Relaxed structures from a DFT study of an adlayer of atomic I on Si/Ti-terminated C54-TiSi2(131) (axes a < b < c)

They can include metastable forms and reference structures, such as a clean host or a free molecule. Learned potentials proposed many of the starting structures, and made any amorphous part.

A slab (I8Si48Ti24), relaxed in rev-vdW-DF2 with the first 36 atoms held:
80
Lattice="11.2998 0 0 -0.3276 9.7828 0 0 0 22.5" pbc="T T F"
Ti 2.534 0.134 6.02
Si -0.004 1.211 6
Si 8.731 2.317 6.04
Ti 6.192 3.394 6.02
Si 3.653 4.472 6
Si 1.088 5.578 6.04
Ti 9.849 6.655 6.02
Si 7.311 7.733 6
Si 4.746 8.839 6.04
Si 6.667 0.95 6.576
Si 4.103 2.057 6.615
Ti 1.564 3.134 6.596
Si 10.325 4.211 6.576
Si 7.76 5.317 6.615
Ti 5.221 6.395 6.596
Si 2.682 7.472 6.576
Si 0.117 8.578 6.615
Ti 8.879 9.656 6.596
Si 4.083 0.167 8.302
Si 1.518 1.274 8.342
Ti 10.279 2.351 8.322
Si 7.74 3.428 8.302
Si 5.175 4.535 8.342
Ti 2.636 5.612 8.322
Si 0.098 6.689 8.302
Si 8.832 7.796 8.342
Ti 6.294 8.873 8.322
Si 8.189 1.013 8.918
Ti 5.651 2.09 8.898
Si 3.112 3.168 8.878
Si 0.547 4.274 8.918
Ti 9.308 5.351 8.898
Si 6.769 6.428 8.878
Si 4.204 7.535 8.918
Ti 1.666 8.612 8.898
Si 10.427 9.69 8.878
Ti 3.061 1.326 10.649
Si 0.541 2.366 10.595
Si 9.253 3.45 10.611
Si 4.188 5.651 10.607
Si 7.848 8.908 10.612
Si 5.577 0.247 10.677
Ti 6.735 4.562 10.668
Si 1.579 6.78 10.693
Ti 10.369 7.837 10.665
Si 10.821 5.369 11.121
Si 7.195 2.108 11.178
Si 4.644 3.233 11.226
Si 8.304 6.48 11.244
Si 3.182 8.645 11.15
Si 0.641 9.766 11.219
Ti 9.728 1.044 11.288
Ti 2.089 4.309 11.296
Ti 5.735 7.586 11.315
Ti 10.823 3.483 12.794
Si 8.421 4.444 12.777
Ti 7.133 0.248 12.862
Si 4.646 1.362 12.923
Si 5.637 5.623 12.857
Ti 3.163 6.792 12.904
Si 9.335 8.937 12.947
Si 2.039 2.421 12.957
Si 0.57 7.96 13.02
Si 0.945 5.601 13.205
Si 7.373 7.51 13.361
Si 4.575 8.774 13.377
Si 0.003 0.97 13.462
Si 8.681 2.098 13.547
Si 3.729 4.197 13.483
Ti 2.519 0.024 13.558
Ti 6.22 3.254 13.633
Ti 9.777 6.452 13.711
I 0.177 4.303 15.375
I 7.742 5.075 15.47
I 6.357 8.894 15.505
I 3.425 6.035 15.577
I 9.766 1.327 15.902
I 2.479 0.176 16.143
I 5.486 2.534 16.18
I 10.18 7.607 16.207

A slab (I9Si48Ti24), relaxed in rev-vdW-DF2 with the first 36 atoms held:
81
Lattice="11.2998 0 0 -0.3276 9.7828 0 0 0 22.5" pbc="T T F"
Ti 2.534 0.134 6.02
Si -0.004 1.211 6
Si 8.731 2.317 6.04
Ti 6.192 3.394 6.02
Si 3.653 4.472 6
Si 1.088 5.578 6.04
Ti 9.849 6.655 6.02
Si 7.311 7.733 6
Si 4.746 8.839 6.04
Si 6.667 0.95 6.576
Si 4.103 2.057 6.615
Ti 1.564 3.134 6.596
Si 10.325 4.211 6.576
Si 7.76 5.317 6.615
Ti 5.221 6.395 6.596
Si 2.682 7.472 6.576
Si 0.117 8.578 6.615
Ti 8.879 9.656 6.596
Si 4.083 0.167 8.302
Si 1.518 1.274 8.342
Ti 10.279 2.351 8.322
Si 7.74 3.428 8.302
Si 5.175 4.535 8.342
Ti 2.636 5.612 8.322
Si 0.098 6.689 8.302
Si 8.832 7.796 8.342
Ti 6.294 8.873 8.322
Si 8.189 1.013 8.918
Ti 5.651 2.09 8.898
Si 3.112 3.168 8.878
Si 0.547 4.274 8.918
Ti 9.308 5.351 8.898
Si 6.769 6.428 8.878
Si 4.204 7.535 8.918
Ti 1.666 8.612 8.898
Si 10.427 9.69 8.878
Ti 3.065 1.319 10.61
Si 0.528 2.383 10.595
Si 4.2 5.65 10.611
Ti 10.372 7.829 10.635
Si 7.84 8.899 10.623
Si 5.603 0.233 10.678
Si 9.23 3.482 10.677
Ti 6.734 4.569 10.651
Si 1.582 6.745 10.666
Si 10.827 5.375 11.139
Si 3.156 8.645 11.128
Si 7.169 2.116 11.222
Si 4.635 3.246 11.161
Ti 2.09 4.298 11.242
Si 8.294 6.486 11.222
Si 0.635 9.77 11.176
Ti 9.728 1.034 11.254
Ti 5.755 7.558 11.349
Ti 10.858 3.549 12.847
Ti 3.192 6.812 12.83
Si 4.51 1.526 12.917
Si 2.042 2.408 12.864
Si 8.309 4.647 12.948
Si 5.714 5.616 12.941
Si 0.604 7.952 12.863
Si 9.296 8.91 12.895
Ti 7.162 0.336 12.989
Si 4.597 8.957 13.191
Si 1.083 5.562 13.287
Si -0.017 0.969 13.389
Si 8.767 2.259 13.469
Si 3.669 4.335 13.46
Ti 9.918 6.531 13.63
Si 7.341 7.495 13.568
Ti 2.482 0.021 13.655
Ti 6.252 3.234 13.772
I 0.354 3.974 15.422
I 3.227 7.682 15.396
I 6.071 0.99 15.571
I 9.639 0.826 15.675
I 4.146 4.119 15.969
I 7.849 4.062 16
I 10.687 7.337 16.093
I 6.87 7.437 16.079
I 2.032 0.975 16.15

A slab (I9Si48Ti24), relaxed in rev-vdW-DF2 with the first 36 atoms held:
81
Lattice="11.2998 0 0 -0.3276 9.7828 0 0 0 22.5" pbc="T T F"
Ti 2.534 0.134 6.02
Si -0.004 1.211 6
Si 8.731 2.317 6.04
Ti 6.192 3.394 6.02
Si 3.653 4.472 6
Si 1.088 5.578 6.04
Ti 9.849 6.655 6.02
Si 7.311 7.733 6
Si 4.746 8.839 6.04
Si 6.667 0.95 6.576
Si 4.103 2.057 6.615
Ti 1.564 3.134 6.596
Si 10.325 4.211 6.576
Si 7.76 5.317 6.615
Ti 5.221 6.395 6.596
Si 2.682 7.472 6.576
Si 0.117 8.578 6.615
Ti 8.879 9.656 6.596
Si 4.083 0.167 8.302
Si 1.518 1.274 8.342
Ti 10.279 2.351 8.322
Si 7.74 3.428 8.302
Si 5.175 4.535 8.342
Ti 2.636 5.612 8.322
Si 0.098 6.689 8.302
Si 8.832 7.796 8.342
Ti 6.294 8.873 8.322
Si 8.189 1.013 8.918
Ti 5.651 2.09 8.898
Si 3.112 3.168 8.878
Si 0.547 4.274 8.918
Ti 9.308 5.351 8.898
Si 6.769 6.428 8.878
Si 4.204 7.535 8.918
Ti 1.666 8.612 8.898
Si 10.427 9.69 8.878
Ti 3.065 1.32 10.61
Si 0.528 2.382 10.594
Si 4.199 5.65 10.611
Ti 10.372 7.83 10.636
Si 7.841 8.899 10.622
Si 5.604 0.233 10.678
Si 9.229 3.482 10.677
Ti 6.735 4.569 10.651
Si 1.582 6.745 10.666
Si 10.826 5.376 11.138
Si 3.156 8.645 11.127
Si 7.168 2.118 11.224
Si 4.635 3.247 11.161
Ti 2.089 4.297 11.24
Si 8.294 6.486 11.225
Si 0.635 9.77 11.176
Ti 9.728 1.035 11.257
Ti 5.756 7.556 11.349
Ti 10.858 3.55 12.845
Ti 3.193 6.812 12.83
Si 4.51 1.527 12.916
Si 2.042 2.41 12.864
Si 8.31 4.644 12.946
Si 5.713 5.614 12.94
Si 0.606 7.952 12.865
Si 9.296 8.911 12.898
Ti 7.161 0.336 12.987
Si 4.597 8.96 13.189
Si 1.084 5.561 13.286
Si -0.015 0.97 13.39
Si 8.768 2.258 13.472
Si 3.667 4.337 13.462
Ti 9.918 6.532 13.631
Si 7.341 7.5 13.565
Ti 2.483 0.023 13.654
Ti 6.253 3.234 13.774
I 0.352 3.976 15.42
I 3.238 7.687 15.394
I 6.078 0.991 15.573
I 9.648 0.832 15.684
I 4.148 4.124 15.969
I 7.85 4.063 16.002
I 10.696 7.341 16.093
I 6.876 7.439 16.077
I 2.038 0.977 16.15

A slab (I9Si48Ti24), relaxed in rev-vdW-DF2 with the first 36 atoms held:
81
Lattice="11.2998 0 0 -0.3276 9.7828 0 0 0 22.5" pbc="T T F"
Ti 2.534 0.134 6.02
Si -0.004 1.211 6
Si 8.731 2.317 6.04
Ti 6.192 3.394 6.02
Si 3.653 4.472 6
Si 1.088 5.578 6.04
Ti 9.849 6.655 6.02
Si 7.311 7.733 6
Si 4.746 8.839 6.04
Si 6.667 0.95 6.576
Si 4.103 2.057 6.615
Ti 1.564 3.134 6.596
Si 10.325 4.211 6.576
Si 7.76 5.317 6.615
Ti 5.221 6.395 6.596
Si 2.682 7.472 6.576
Si 0.117 8.578 6.615
Ti 8.879 9.656 6.596
Si 4.083 0.167 8.302
Si 1.518 1.274 8.342
Ti 10.279 2.351 8.322
Si 7.74 3.428 8.302
Si 5.175 4.535 8.342
Ti 2.636 5.612 8.322
Si 0.098 6.689 8.302
Si 8.832 7.796 8.342
Ti 6.294 8.873 8.322
Si 8.189 1.013 8.918
Ti 5.651 2.09 8.898
Si 3.112 3.168 8.878
Si 0.547 4.274 8.918
Ti 9.308 5.351 8.898
Si 6.769 6.428 8.878
Si 4.204 7.535 8.918
Ti 1.666 8.612 8.898
Si 10.427 9.69 8.878
Ti 3.057 1.307 10.635
Si 0.525 2.377 10.623
Ti 6.723 4.58 10.611
Si 4.186 5.643 10.595
Ti 10.392 7.83 10.65
Si 7.857 8.911 10.611
Si 5.568 0.223 10.664
Si 9.261 3.494 10.678
Si 1.587 6.743 10.676
Si 7.141 2.124 11.13
Si 3.184 8.637 11.139
Si 4.62 3.246 11.175
Si 10.827 5.377 11.223
Si 8.293 6.508 11.163
Ti 5.747 7.559 11.24
Si 0.652 9.747 11.224
Ti 9.74 1.034 11.349
Ti 2.086 4.295 11.257
Ti 7.178 0.289 12.829
Ti 3.216 6.81 12.845
Si 4.588 1.43 12.866
Si 1.979 2.388 12.898
Si 8.172 4.784 12.915
Si 5.704 5.672 12.866
Si 0.667 7.904 12.946
Si 9.372 8.874 12.941
Ti 10.818 3.596 12.988
Si 8.583 2.434 13.193
Si 4.742 8.821 13.287
Si 3.643 4.23 13.388
Si 1.126 5.518 13.474
Si 7.325 7.596 13.463
Ti 2.603 0.007 13.632
Si 0.026 0.975 13.566
Ti 6.141 3.283 13.653
Ti 9.91 6.494 13.774
I 7.219 1.164 15.394
I 4.014 7.232 15.419
I 9.734 4.253 15.576
I 2.005 4.089 15.682
I 0.214 7.326 15.997
I 7.809 7.383 15.971
I 3.381 0.813 16.094
I 10.857 0.914 16.079
I 5.697 4.236 16.149
